Relaxed point defects in Pb (Fm-3m)

Each is one defect in a periodic cell, named by the atoms that it adds and removes. Nearby atoms may have rearranged, and its site needn't be the most stable one. Unless it was free, the lattice is the bulk crystal's, which may come from another functional.

One Pb vacancy (Pb47), relaxed in PBEsol:
47
Lattice="-4.9362 9.8723 4.9362 9.8723 -4.9362 4.9362 12.3404 4.9362 -2.4681" pbc="T T T"
Pb 2.419 2.424 0.003
Pb 7.422 2.476 -0.02
Pb 12.347 2.512 -0.044
Pb 9.927 4.939 -0.045
Pb 12.334 7.365 -0.036
Pb 2.432 0.004 2.421
Pb 4.931 2.467 2.442
Pb 14.799 2.478 2.449
Pb 7.413 4.929 2.449
Pb 4.936 -2.468 2.468
Pb 7.423 -0.006 2.469
Pb 12.32 0.006 2.467
Pb 17.271 0 2.462
Pb 19.769 2.428 2.469
Pb 9.891 2.49 2.45
Pb -2.468 4.936 2.468
Pb 2.446 4.925 2.453
Pb 12.355 4.949 2.46
Pb -0.012 7.415 2.488
Pb 4.94 7.399 2.477
Pb 9.878 7.39 2.465
Pb 2.477 9.879 2.478
Pb 7.418 9.873 2.471
Pb 12.341 9.868 2.48
Pb 4.936 0.004 4.924
Pb 9.859 0 4.933
Pb 14.799 -0.007 4.926
Pb 2.468 2.468 4.936
Pb 7.399 2.483 4.939
Pb 12.336 2.474 4.927
Pb 17.289 2.458 4.916
Pb 4.922 4.923 4.944
Pb -2.492 7.445 4.935
Pb 0.006 9.872 4.942
Pb 4.957 9.866 4.937
Pb 9.854 9.878 4.935
Pb 9.864 4.944 4.955
Pb 14.83 4.947 4.951
Pb 2.477 7.394 4.955
Pb 7.385 7.383 4.954
Pb 12.346 7.405 4.962
Pb 14.844 9.868 4.983
Pb 4.942 2.507 7.44
Pb 7.349 4.934 7.449
Pb 4.93 7.36 7.449
Pb 9.855 7.396 7.424
Pb 14.858 7.448 7.401
